Relaxed structures: I4/mmm CaO2(001) on Fm-3m SrS(100)

8 cells of CaO2(001) on 5 of SrS(100), with [1-10] along [01-3]; the film is strained by +2.9% and +2.9% in the plane and −2.5% along its normal. The learned potential PET-MAD placed the film on the substrate, for up to three pairs of terminations. DFT then relaxed up to 6 Å on each side of the interface, with the rest of the substrate held and the rest of the film rigid, and the same atoms of each slab alone.

The interface (48 Ca, 96 O, 30 S and 30 Sr atoms), relaxed in r2SCAN+rVV10:
204
Lattice="4.2603 8.5205 0 -8.5205 4.2603 0 0 0 50.4" pbc="T T F"
Sr -2.126 2.133 7.619
S -8.517 4.264 7.573
S -4.257 4.264 7.573
S 0.004 4.264 7.573
Sr -6.387 6.393 7.619
Sr -2.126 6.393 7.619
Sr 2.134 6.393 7.619
S -4.257 8.524 7.573
S 0.004 8.524 7.573
Sr -2.126 10.653 7.619
S -2.127 2.134 10.576
Sr -8.516 4.264 10.56
Sr -4.255 4.264 10.56
Sr 0.005 4.264 10.56
S -6.387 6.395 10.576
S -2.127 6.395 10.576
S 2.133 6.395 10.576
Sr -4.255 8.524 10.56
Sr 0.005 8.524 10.56
S -2.127 10.655 10.576
S 0 0 13.583
Sr -2.13 2.13 13.583
S -4.26 4.26 13.583
S 0 4.26 13.583
Sr -6.39 6.39 13.583
Sr -2.13 6.39 13.583
Sr 2.13 6.39 13.583
S -4.26 8.521 13.583
S 0 8.521 13.583
Sr -2.13 10.651 13.583
Sr 0 0 16.595
S -2.13 2.13 16.595
Sr -4.26 4.26 16.595
Sr 0 4.26 16.595
S -6.39 6.39 16.595
S -2.13 6.39 16.595
S 2.13 6.39 16.595
Sr -4.26 8.521 16.595
Sr 0 8.521 16.595
S -2.13 10.651 16.595
S -0.002 0.007 19.61
Sr -2.14 2.125 19.608
S -4.275 4.256 19.605
S -0.016 4.265 19.607
Sr -6.408 6.396 19.616
Sr -2.146 6.385 19.608
Sr 2.124 6.401 19.613
S -4.274 8.52 19.605
S -0.007 8.514 19.614
Sr -2.133 10.646 19.607
Sr -4.28 8.533 22.55
S -2.132 2.115 22.616
Sr -4.309 4.219 22.587
Sr -8.492 4.284 22.602
Sr -0.056 4.303 22.589
S -6.451 6.441 22.634
S -2.204 6.35 22.601
S 2.152 6.425 22.605
Sr 0.005 8.481 22.618
S -2.119 10.629 22.586
O -4.078 3.597 25.116
O 0.587 8.554 25.133
O -0.213 0.994 25.223
O -0.741 4.461 25.172
O 2.321 5.42 25.433
O -5.428 6.431 25.429
O -3.05 10.822 25.444
Ca -2.325 2.032 25.471
O -2.41 7.609 25.462
Ca -2.905 5.414 25.938
Ca 0.97 3.014 25.966
Ca -6.131 4.271 26.055
Ca 0.259 6.38 26.082
Ca 3.405 7.404 26.141
Ca -1.271 9.484 26.168
Ca -4.431 8.383 26.305
O -4.267 2.959 26.462
O -1.16 3.887 26.501
O 1.28 8.466 26.462
O 0.315 0.863 26.625
O 1.972 4.967 26.836
O -4.934 6.181 26.839
O -1.806 7.31 26.808
O -3.343 10.395 26.865
O -1.963 2.214 28.452
O 1.225 3.275 28.464
O -6.573 4.247 28.472
O -3.339 5.28 28.463
O -0.177 6.401 28.476
O 2.959 7.474 28.484
O -4.041 8.683 28.515
O -0.84 9.747 28.488
Ca -0.057 0.937 29.153
Ca -4.053 3.125 29.19
Ca -0.912 4.16 29.165
Ca 2.276 5.216 29.239
Ca -5.363 6.196 29.222
Ca -2.177 7.276 29.224
Ca 1.017 8.402 29.221
Ca -3.015 10.583 29.244
O -2.025 1.875 29.913
O 1.17 2.94 29.913
O -6.285 4.005 29.913
O -3.09 5.07 29.913
O 0.105 6.135 29.913
O 3.3 7.2 29.913
O -4.155 8.265 29.913
O -0.96 9.33 29.913
O 0.107 0.81 31.653
O -4.153 2.94 31.653
O -0.958 4.005 31.653
O 2.237 5.07 31.653
O -5.218 6.135 31.653
O -2.023 7.2 31.653
O 1.172 8.265 31.653
O -3.088 10.396 31.653
Ca -2.024 1.874 32.4
Ca 1.172 2.939 32.4
Ca -6.284 4.004 32.4
Ca -3.089 5.069 32.4
Ca 0.107 6.134 32.4
Ca 3.302 7.199 32.4
Ca -4.154 8.264 32.4
Ca -0.959 9.329 32.4
O 0.105 0.81 33.148
O -4.155 2.94 33.148
O -0.96 4.005 33.148
O 2.235 5.07 33.148
O -5.22 6.135 33.148
O -2.025 7.2 33.148
O 1.17 8.265 33.148
O -3.09 10.395 33.148
O -2.023 1.875 34.888
O 1.172 2.94 34.888
O -6.284 4.005 34.888
O -3.088 5.07 34.888
O 0.107 6.135 34.888
O 3.302 7.2 34.888
O -4.153 8.265 34.888
O -0.958 9.331 34.888
Ca 0.106 0.809 35.636
Ca -4.154 2.939 35.636
Ca -0.959 4.004 35.636
Ca 2.237 5.069 35.636
Ca -5.219 6.134 35.636
Ca -2.024 7.199 35.636
Ca 1.172 8.264 35.636
Ca -3.089 10.395 35.636
O -2.025 1.875 36.384
O 1.17 2.94 36.384
O -6.285 4.005 36.384
O -3.09 5.07 36.384
O 0.105 6.135 36.384
O 3.3 7.2 36.384
O -4.155 8.265 36.384
O -0.96 9.33 36.384
O 0.107 0.81 38.124
O -4.153 2.94 38.124
O -0.958 4.005 38.124
O 2.237 5.07 38.124
O -5.218 6.135 38.124
O -2.023 7.2 38.124
O 1.172 8.265 38.124
O -3.088 10.396 38.124
Ca -2.2 1.847 38.825
Ca 0.995 2.912 38.825
Ca -6.46 3.977 38.825
Ca -3.265 5.042 38.825
Ca -0.07 6.107 38.825
Ca 3.125 7.173 38.825
Ca -4.33 8.238 38.825
Ca -1.135 9.303 38.825
O -0.278 0.75 39.563
O -4.538 2.881 39.563
O -1.343 3.946 39.563
O 1.853 5.011 39.563
O -5.603 6.076 39.563
O -2.408 7.141 39.563
O 0.788 8.206 39.563
O -3.473 10.336 39.563
O -2.142 1.894 41.321
O 1.054 2.959 41.321
O -6.402 4.024 41.321
O -3.207 5.089 41.321
O -0.012 6.154 41.321
O 3.184 7.22 41.321
O -4.272 8.285 41.321
O -1.077 9.35 41.321
Ca -0.091 0.767 41.991
Ca -4.351 2.897 41.991
Ca -1.156 3.962 41.991
Ca 2.039 5.028 41.991
Ca -5.416 6.093 41.991
Ca -2.221 7.158 41.991
Ca 0.974 8.223 41.991
Ca -3.286 10.353 41.991
O -2.342 1.761 42.804
O 0.853 2.826 42.804
O -6.602 3.892 42.804
O -3.407 4.957 42.804
O -0.212 6.022 42.804
O 2.983 7.087 42.804
O -4.472 8.152 42.804
O -1.277 9.217 42.804

The strained slab of I4/mmm CaO2(001) alone (48 Ca and 96 O atoms), relaxed in r2SCAN+rVV10:
144
Lattice="4.2603 8.5205 0 -8.5205 4.2603 0 0 0 30.72" pbc="T T F"
O -4.074 3.417 6.649
O -0.879 4.481 6.65
O 2.316 5.547 6.648
O -5.603 6.458 6.649
O 0.788 8.588 6.649
O -3.009 10.871 6.65
O -0.277 1.132 6.651
O -2.406 7.522 6.65
Ca -2.325 2.013 7.378
Ca 0.87 3.078 7.38
Ca -6.159 4.285 7.377
Ca -2.964 5.35 7.379
Ca 0.231 6.415 7.377
Ca 3.426 7.48 7.379
Ca -4.455 8.403 7.377
Ca -1.26 9.468 7.38
O 0.28 0.925 8.031
O -4.395 2.918 8.03
O -1.2 3.982 8.031
O 1.995 5.048 8.03
O -5.046 6.251 8.03
O -1.85 7.315 8.031
O 1.344 8.381 8.03
O -3.331 10.372 8.031
O -1.944 2.285 9.762
O 1.251 3.351 9.763
O -6.626 4.275 9.762
O -3.431 5.34 9.763
O -0.235 6.405 9.762
O 2.96 7.47 9.763
O -4.074 8.675 9.762
O -0.879 9.741 9.763
Ca -0.085 0.923 10.486
Ca -4.1 3.135 10.486
Ca -0.905 4.2 10.486
Ca 2.29 5.266 10.486
Ca -5.411 6.249 10.486
Ca -2.216 7.313 10.486
Ca 0.979 8.379 10.486
Ca -3.035 10.59 10.486
O -2.049 1.9 11.193
O 1.146 2.965 11.193
O -6.309 4.03 11.193
O -3.114 5.095 11.193
O 0.081 6.16 11.193
O 3.276 7.225 11.193
O -4.179 8.29 11.193
O -0.984 9.355 11.193
O 0.083 0.835 12.933
O -4.178 2.965 12.933
O -0.982 4.03 12.933
O 2.213 5.095 12.933
O -5.243 6.16 12.933
O -2.047 7.226 12.933
O 1.148 8.291 12.933
O -3.113 10.421 12.933
Ca -2.048 1.899 13.681
Ca 1.147 2.964 13.681
Ca -6.308 4.029 13.681
Ca -3.113 5.094 13.681
Ca 0.082 6.159 13.681
Ca 3.277 7.224 13.681
Ca -4.178 8.29 13.681
Ca -0.983 9.355 13.681
O 0.081 0.835 14.429
O -4.179 2.965 14.429
O -0.984 4.03 14.429
O 2.211 5.095 14.429
O -5.244 6.16 14.429
O -2.049 7.225 14.429
O 1.146 8.29 14.429
O -3.114 10.421 14.429
O -2.047 1.9 16.169
O 1.148 2.965 16.169
O -6.308 4.03 16.169
O -3.113 5.095 16.169
O 0.083 6.16 16.169
O 3.278 7.226 16.169
O -4.178 8.291 16.169
O -0.982 9.356 16.169
Ca 0.082 0.834 16.916
Ca -4.178 2.964 16.916
Ca -0.983 4.029 16.916
Ca 2.212 5.094 16.916
Ca -5.243 6.159 16.916
Ca -2.048 7.225 16.916
Ca 1.147 8.29 16.916
Ca -3.113 10.42 16.916
O -2.049 1.9 17.665
O 1.146 2.965 17.665
O -6.309 4.03 17.665
O -3.114 5.095 17.665
O 0.081 6.16 17.665
O 3.276 7.225 17.665
O -4.179 8.29 17.665
O -0.984 9.355 17.665
O 0.083 0.835 19.405
O -4.178 2.965 19.405
O -0.982 4.03 19.405
O 2.213 5.095 19.405
O -5.243 6.16 19.405
O -2.047 7.226 19.405
O 1.148 8.291 19.405
O -3.113 10.421 19.405
Ca -2.224 1.872 20.105
Ca 0.971 2.937 20.105
Ca -6.485 4.003 20.105
Ca -3.289 5.068 20.105
Ca -0.094 6.133 20.105
Ca 3.101 7.198 20.105
Ca -4.355 8.263 20.105
Ca -1.159 9.328 20.105
O -0.302 0.776 20.843
O -4.562 2.906 20.843
O -1.367 3.971 20.843
O 1.828 5.036 20.843
O -5.627 6.101 20.843
O -2.432 7.166 20.843
O 0.763 8.231 20.843
O -3.497 10.361 20.843
O -2.166 1.919 22.601
O 1.029 2.985 22.601
O -6.426 4.05 22.601
O -3.231 5.115 22.601
O -0.036 6.18 22.601
O 3.159 7.245 22.601
O -4.296 8.31 22.601
O -1.101 9.375 22.601
Ca -0.115 0.792 23.271
Ca -4.375 2.923 23.271
Ca -1.18 3.988 23.271
Ca 2.015 5.053 23.271
Ca -5.441 6.118 23.271
Ca -2.245 7.183 23.271
Ca 0.95 8.248 23.271
Ca -3.31 10.378 23.271
O -2.366 1.787 24.084
O 0.829 2.852 24.084
O -6.626 3.917 24.084
O -3.431 4.982 24.084
O -0.236 6.047 24.084
O 2.959 7.112 24.084
O -4.496 8.177 24.084
O -1.301 9.242 24.084
